Relaxed structures from a DFT study of these cases:
- the reaction Co(hfac)2* → Co vacancy + Co(hfac)2(g) at a top Co atom (originally bonded to 5 Cl) on CoCl2(10-14)
- the reaction Co* + 2 Cl* → Co vacancy + CoCl2(g) at a top Co atom (originally bonded to 5 Cl) on CoCl2(10-14)
- the reaction Co(hfac)* + Cl* + Hhfac(g) → Co(hfac)2* + HCl(g) at a top Co atom (originally bonded to 5 Cl) on CoCl2(10-14)
- the reaction Co* + 2 Cl* + 2 Hhfac(g) → Co vacancy + Co(hfac)2(g) + 2 HCl(g) at a top Co atom (originally bonded to 5 Cl) on CoCl2(10-14)
- a top Co atom (originally bonded to 5 Cl) carrying 1 hfac (the surface has 1 Cl fewer) on CoCl2(10-14)
- the etch reaction CoCl2(s) + 2 Hhfac(g) → Co(hfac)2(g) + 2 HCl(g) of bulk CoCl2 (R-3m)
- a top Co atom (originally bonded to 5 Cl) carrying 2 hfac (the surface has 2 Cl fewer) on CoCl2(10-14)

They can include metastable forms and reference structures, such as a clean host or a free molecule. Learned potentials proposed many of the starting structures, and made any amorphous part.

A slab (C10Cl46Co24F12H2O4, net moment 72 μB), relaxed in r2SCAN+rVV10 with the first 18 atoms held:
98
Lattice="12.6963 0 0 4.9352 11.6979 0 0 0 27.5" pbc="T T F"
Cl 12.586 0.162 6.004
Cl 2.826 2.115 6
Cl 5.766 4.064 6.002
Cl 8.706 6.013 6.003
Cl 11.646 7.96 6.004
Cl 14.584 9.909 6.005
Cl 7.898 0.851 6.411
Cl 10.836 2.801 6.411
Cl 13.774 4.753 6.413
Cl 4.016 6.702 6.414
Cl 6.955 8.65 6.414
Cl 9.894 10.598 6.411
Co 10.335 0.365 6.519
Co 13.272 2.317 6.518
Co 3.514 4.268 6.518
Co 6.454 6.216 6.52
Co 9.395 8.165 6.52
Co 12.332 10.114 6.519
Co 7.804 0.989 8.818
Co 10.743 2.95 8.824
Cl 8.356 3.348 8.844
Co 13.669 4.91 8.825
Co 3.904 6.873 8.83
Co 6.834 8.826 8.826
Co 9.787 10.757 8.819
Cl 10.208 0.564 8.861
Cl 5.42 1.404 8.864
Cl 13.138 2.517 8.856
Cl 3.372 4.479 8.851
Cl 11.292 5.311 8.888
Cl 6.307 6.44 8.852
Cl 14.221 7.269 8.91
Cl 9.25 8.381 8.853
Cl 4.443 9.236 8.911
Cl 12.2 10.311 8.855
Cl 7.395 11.172 8.905
Cl 8.837 5.83 11.239
Cl 7.745 1.092 11.257
Co 5.367 1.495 11.305
Cl 2.973 1.92 11.321
Cl 10.668 3.047 11.268
Co 8.282 3.453 11.261
Cl 5.876 3.879 11.265
Cl 13.6 4.966 11.266
Co 11.232 5.392 11.337
Cl 3.864 6.934 11.261
Cl 6.788 8.904 11.255
Co 4.384 9.323 11.346
Cl 9.752 10.843 11.253
Co 14.182 7.324 11.359
Cl 11.798 7.776 11.409
Co 7.355 11.244 11.358
Cl 14.674 9.698 11.549
Cl 4.939 11.694 11.535
Co 5.768 4.109 13.603
Co 8.68 6.075 13.557
Cl 5.33 1.637 13.739
Co 2.905 2.105 13.663
Cl 8.17 3.625 13.65
Cl 4.419 9.334 13.717
Cl 11.069 5.501 13.803
Cl 14.09 7.233 13.772
Co 11.647 7.847 13.778
Cl 7.444 11.329 13.772
Cl 9.353 8.256 13.883
Co 0.155 0.046 13.964
Co 14.709 9.539 14.011
Cl 13.361 2.311 14.131
Cl 6.456 6.262 14.134
Cl 3.552 4.273 14.177
O 14.587 11.573 14.241
O 12.536 9.579 14.409
C 9.015 0.313 15.223
F 10.491 2.187 15.239
C 12.266 10.242 15.473
O 17.24 11.447 15.788
O 15.071 9.464 15.943
C 12.829 11.438 15.853
C 9.602 1.53 15.97
F 11.253 8.258 16.252
F 10.034 10.069 16.285
F 8.641 2.382 16.36
C 11.271 9.601 16.45
F 3.134 6.73 16.745
F 2.087 0.096 16.807
H 7.539 0.199 16.764
C 4.852 10.835 16.843
C 15.806 9.078 16.877
F 10.209 1.094 17.091
C 4.246 9.708 17.394
F 14.038 7.65 17.547
C 15.374 7.739 17.505
C 6.008 11.485 17.627
F 11.624 9.806 17.719
F 0.639 0.926 18.187
H 4.683 9.293 18.289
F 6.492 10.705 18.601
F 15.841 7.563 18.748

A slab (C10Cl46Co24F12H2O4, net moment 72 μB), relaxed in r2SCAN+rVV10 with the first 18 atoms held:
98
Lattice="12.6963 0 0 4.9352 11.6979 0 0 0 27.5" pbc="T T F"
Cl 12.586 0.162 6.004
Cl 2.826 2.115 6
Cl 5.766 4.064 6.002
Cl 8.706 6.013 6.003
Cl 11.646 7.96 6.004
Cl 14.584 9.909 6.005
Cl 7.898 0.851 6.411
Cl 10.836 2.801 6.411
Cl 13.774 4.753 6.413
Cl 4.016 6.702 6.414
Cl 6.955 8.65 6.414
Cl 9.894 10.598 6.411
Co 10.335 0.365 6.519
Co 13.272 2.317 6.518
Co 3.514 4.268 6.518
Co 6.454 6.216 6.52
Co 9.395 8.165 6.52
Co 12.332 10.114 6.519
Co 7.806 0.993 8.817
Cl 5.419 1.407 8.837
Co 10.735 2.957 8.824
Cl 3.373 4.477 8.847
Co 13.664 4.91 8.825
Co 3.906 6.868 8.833
Co 6.844 8.819 8.827
Co 9.792 10.751 8.814
Cl 10.207 0.559 8.86
Cl 13.13 2.513 8.851
Cl 8.358 3.351 8.865
Cl 11.291 5.317 8.908
Cl 6.314 6.438 8.851
Cl 14.224 7.267 8.945
Cl 9.259 8.375 8.854
Cl 12.205 10.308 8.858
Cl 7.392 11.165 8.893
Cl 4.45 9.226 8.951
Cl 9.748 10.848 11.238
Cl 7.733 1.089 11.25
Co 5.348 1.509 11.257
Cl 2.941 1.926 11.256
Cl 10.667 3.027 11.266
Co 8.287 3.444 11.307
Cl 5.887 3.89 11.264
Cl 13.605 4.924 11.255
Cl 8.829 5.822 11.285
Cl 3.885 6.898 11.266
Cl 6.828 8.904 11.264
Co 7.364 11.246 11.339
Co 11.227 5.383 11.365
Co 14.191 7.267 11.398
Co 4.435 9.26 11.4
Cl 11.84 7.742 11.532
Cl 17.61 11.667 11.535
Cl 14.721 9.652 11.668
Cl 5.266 1.658 13.649
Co 2.944 2.228 13.583
Co 5.874 4.161 13.601
Co 8.777 6.151 13.602
Cl 8.187 3.568 13.712
Cl 11.052 5.401 13.796
Cl 14.19 7.045 13.807
Cl 4.528 9.249 13.765
Cl 7.432 11.395 13.759
Co 0.238 0.246 13.867
Cl 13.394 2.482 14.045
Co 11.814 7.738 13.99
Cl 9.471 8.299 14.004
Co 14.9 9.259 14.039
Cl 3.657 4.34 14.193
Cl 6.561 6.292 14.186
F 9.013 0.188 14.411
O 12.794 9.577 14.381
C 12.526 10.274 15.425
O 16.777 11.578 15.443
C 13.178 11.67 15.491
F 7.319 0.932 15.554
O 11.663 7.577 15.989
O 15.001 9.284 15.987
C 11.788 9.892 16.52
F 9.014 0.104 16.581
F 1.589 0.625 16.571
C 17.061 11.362 16.653
C 11.478 8.538 16.756
C 15.629 9.389 17.064
C 0.445 0.637 17.283
F 12.654 1.88 17.257
H 11.617 10.612 17.307
F 15.248 7.101 17.512
C 16.555 10.353 17.465
F 9.521 8.042 17.947
C 10.85 8.165 18.112
C 15.233 8.304 18.086
F 0.755 0.337 18.547
F 13.978 8.54 18.52
H 16.922 10.294 18.477
F 11.324 7.006 18.559
F 11.06 9.099 19.05
F 16.031 8.27 19.158

A slab (C10Cl46Co24F12H2O4, net moment 72 μB), relaxed in r2SCAN+rVV10 with the first 18 atoms held:
98
Lattice="12.6963 0 0 4.9352 11.6979 0 0 0 27.5" pbc="T T F"
Cl 12.586 0.162 6.004
Cl 2.826 2.115 6
Cl 5.766 4.064 6.002
Cl 8.706 6.013 6.003
Cl 11.646 7.96 6.004
Cl 14.584 9.909 6.005
Cl 7.898 0.851 6.411
Cl 10.836 2.801 6.411
Cl 13.774 4.753 6.413
Cl 4.016 6.702 6.414
Cl 6.955 8.65 6.414
Cl 9.894 10.598 6.411
Co 10.335 0.365 6.519
Co 13.272 2.317 6.518
Co 3.514 4.268 6.518
Co 6.454 6.216 6.52
Co 9.395 8.165 6.52
Co 12.332 10.114 6.519
Co 7.796 0.997 8.817
Co 10.734 2.944 8.8
Cl 8.341 3.357 8.846
Co 13.682 4.93 8.835
Co 3.902 6.866 8.85
Cl 9.252 8.384 8.85
Co 6.839 8.823 8.819
Co 9.785 10.762 8.816
Cl 10.201 0.564 8.856
Cl 5.405 1.411 8.875
Cl 13.14 2.528 8.86
Cl 3.372 4.475 8.858
Cl 11.295 5.306 8.851
Cl 6.308 6.431 8.855
Cl 14.236 7.273 8.927
Cl 4.458 9.219 8.903
Cl 12.197 10.322 8.855
Cl 7.395 11.179 8.907
Cl 10.645 3.02 11.222
Cl 6.798 8.897 11.233
Cl 7.729 1.114 11.259
Co 5.343 1.502 11.316
Co 8.26 3.464 11.27
Cl 5.857 3.877 11.256
Cl 13.598 5.031 11.293
Co 11.228 5.347 11.266
Cl 8.852 5.83 11.28
Cl 3.847 6.932 11.303
Cl 11.723 7.763 11.31
Co 4.351 9.315 11.333
Cl 9.759 10.847 11.256
Cl 2.934 1.917 11.384
Co 14.176 7.448 11.434
Co 7.363 11.23 11.354
Cl 14.761 9.719 11.463
Cl 4.962 11.656 11.607
F 10.533 0.972 13.601
Co 5.726 4.156 13.579
Co 8.69 6.006 13.626
Co 11.649 7.414 13.575
Co 2.932 2.106 13.738
Cl 8.111 3.655 13.712
Cl 5.315 1.671 13.761
Cl 11.065 5.208 13.755
Cl 4.752 9.222 13.808
Cl 7.512 11.29 13.768
Cl 6.43 6.341 13.906
Cl 13.854 7.544 13.879
Co 5.156 11.66 14.017
Cl 3.52 4.312 14.181
Cl 9.59 8.105 14.214
F 8.535 0.791 14.431
Cl 13.438 2.167 14.468
C 9.824 0.853 14.748
F 10.044 1.954 15.475
C 15.235 11.319 15.511
O 16.5 11.178 15.553
H 13.233 10.784 15.948
Co 4.699 9.253 16.143
C 14.268 10.51 16.078
F 8.508 5.988 16.427
F 9.535 10.827 16.529
F 12.241 8.727 16.645
O 6.166 10.456 16.61
F 3.038 0.62 16.732
O 5.63 7.653 16.713
C 14.562 9.319 16.749
C 7.32 10.031 16.909
C 6.858 7.63 16.981
O 15.687 8.819 16.972
F 6.564 5.266 17.068
C 7.731 8.714 17.088
C 7.452 6.233 17.25
C 8.382 11.12 17.152
F 13.629 7.218 17.344
H 8.769 8.524 17.323
C 13.38 8.52 17.335
F 7.919 6.154 18.503
F 8.646 11.212 18.467
F 13.163 8.922 18.599

A slab (C10Cl46Co24F12H2O4, net moment 72 μB), relaxed in r2SCAN+rVV10 with the first 18 atoms held:
98
Lattice="12.6963 0 0 4.9352 11.6979 0 0 0 27.5" pbc="T T F"
Cl 12.586 0.162 6.004
Cl 2.826 2.115 6
Cl 5.766 4.064 6.002
Cl 8.706 6.013 6.003
Cl 11.646 7.96 6.004
Cl 14.584 9.909 6.005
Cl 7.898 0.851 6.411
Cl 10.836 2.801 6.411
Cl 13.774 4.753 6.413
Cl 4.016 6.702 6.414
Cl 6.955 8.65 6.414
Cl 9.894 10.598 6.411
Co 10.335 0.365 6.519
Co 13.272 2.317 6.518
Co 3.514 4.268 6.518
Co 6.454 6.216 6.52
Co 9.395 8.165 6.52
Co 12.332 10.114 6.519
Co 7.805 0.989 8.819
Co 10.742 2.951 8.824
Cl 8.355 3.348 8.847
Co 13.668 4.912 8.824
Co 3.903 6.873 8.828
Co 6.836 8.827 8.825
Co 9.788 10.757 8.82
Cl 10.208 0.564 8.861
Cl 5.421 1.404 8.866
Cl 13.137 2.517 8.856
Cl 3.371 4.479 8.851
Cl 11.291 5.312 8.888
Cl 6.308 6.441 8.852
Cl 14.22 7.271 8.907
Cl 9.251 8.382 8.853
Cl 4.443 9.236 8.907
Cl 12.201 10.312 8.856
Cl 7.397 11.173 8.905
Cl 8.834 5.829 11.243
Cl 7.747 1.093 11.261
Co 5.368 1.496 11.308
Cl 2.972 1.918 11.32
Cl 10.669 3.047 11.268
Co 8.282 3.453 11.265
Cl 5.875 3.878 11.267
Cl 13.599 4.967 11.263
Co 11.23 5.394 11.337
Cl 3.863 6.934 11.257
Cl 6.79 8.908 11.255
Co 4.38 9.319 11.339
Cl 9.753 10.844 11.257
Co 14.18 7.328 11.355
Cl 11.793 7.778 11.406
Co 7.356 11.245 11.357
Cl 14.672 9.698 11.549
Cl 4.935 11.694 11.521
Co 5.769 4.114 13.605
Co 8.68 6.079 13.561
Cl 5.323 1.641 13.741
Co 2.902 2.114 13.661
Cl 8.169 3.625 13.658
Cl 4.419 9.324 13.706
Cl 11.069 5.504 13.803
Cl 14.086 7.233 13.764
Co 11.644 7.853 13.775
Cl 7.442 11.339 13.783
Co 0.159 0.061 13.932
Cl 9.35 8.26 13.888
Co 14.721 9.535 14.021
Cl 13.351 2.324 14.104
Cl 6.454 6.267 14.133
Cl 3.55 4.278 14.18
O 14.596 11.562 14.247
O 12.54 9.578 14.411
C 9.025 0.303 15.23
F 10.503 2.176 15.237
C 12.272 10.238 15.477
O 17.229 11.404 15.75
C 12.837 11.434 15.858
C 9.619 1.518 15.975
O 15.039 9.419 15.964
F 11.262 8.253 16.253
F 10.043 10.063 16.289
F 8.663 2.372 16.374
C 11.279 9.595 16.455
C 4.927 10.721 16.728
H 7.549 0.194 16.771
F 2.95 6.706 16.816
F 1.773 0.595 16.888
C 15.796 9.052 16.889
F 7.224 10.188 16.948
F 10.235 1.079 17.09
C 4.289 9.639 17.331
C 6.303 11.096 17.319
C 15.333 7.759 17.588
F 11.632 9.798 17.724
F 14.003 7.765 17.751
H 4.774 9.194 18.187
F 6.276 11.122 18.659
F 3.199 7.574 18.788

A molecule (C10CoF12H2O4, net moment 3 μB), relaxed in r2SCAN+rVV10:
29
C10CoF12H2O4
Co -0.007 -0.002 -0.006
O 0.305 0.759 -1.733
C 1.274 0.401 -2.464
C 1.322 1.155 -3.8
F 0.193 0.942 -4.486
F 2.351 0.774 -4.568
F 1.434 2.47 -3.58
C 2.247 -0.558 -2.19
C 2.274 -1.287 -1.002
C 3.386 -2.323 -0.786
F 4.114 -1.993 0.288
F 4.213 -2.416 -1.835
F 2.851 -3.531 -0.572
O 1.475 -1.213 -0.025
H 3.011 -0.744 -2.927
O -0.075 1.233 1.452
C -1.07 1.306 2.23
C -0.895 2.367 3.325
F 0.191 2.095 4.057
F -0.731 3.573 2.769
F -1.946 2.431 4.152
C -2.246 0.558 2.191
C -2.484 -0.423 1.23
C -3.809 -1.198 1.265
F -4.61 -0.801 2.262
F -4.468 -1.029 0.112
F -3.57 -2.505 1.421
O -1.727 -0.788 0.285
H -3.003 0.747 2.935

A molecule (C10CoF12H2O4, net moment 1 μB), relaxed in r2SCAN+rVV10:
29
C10CoF12H2O4
Co 0 0.01 -0.002
O 1.826 -0.103 -0.205
C 2.437 -0.381 -1.28
C 3.958 -0.392 -1.111
F 4.387 0.81 -0.71
F 4.315 -1.291 -0.187
F 4.587 -0.699 -2.253
C 1.872 -0.645 -2.521
C 0.493 -0.573 -2.674
C -0.139 -0.797 -4.049
F -1.007 -1.814 -4
F -0.802 0.298 -4.437
F 0.778 -1.08 -4.983
O -0.364 -0.319 -1.775
H 2.5 -0.87 -3.366
O -1.825 0.122 0.201
C -2.436 0.389 1.279
C -3.958 0.396 1.11
F -4.383 -0.809 0.714
F -4.587 0.704 2.251
F -4.319 1.29 0.184
C -1.872 0.643 2.522
C -0.493 0.576 2.673
C 0.139 0.788 4.051
F 0.797 -0.313 4.431
F -0.778 1.067 4.986
F 1.011 1.801 4.011
O 0.364 0.333 1.772
H -2.501 0.858 3.369
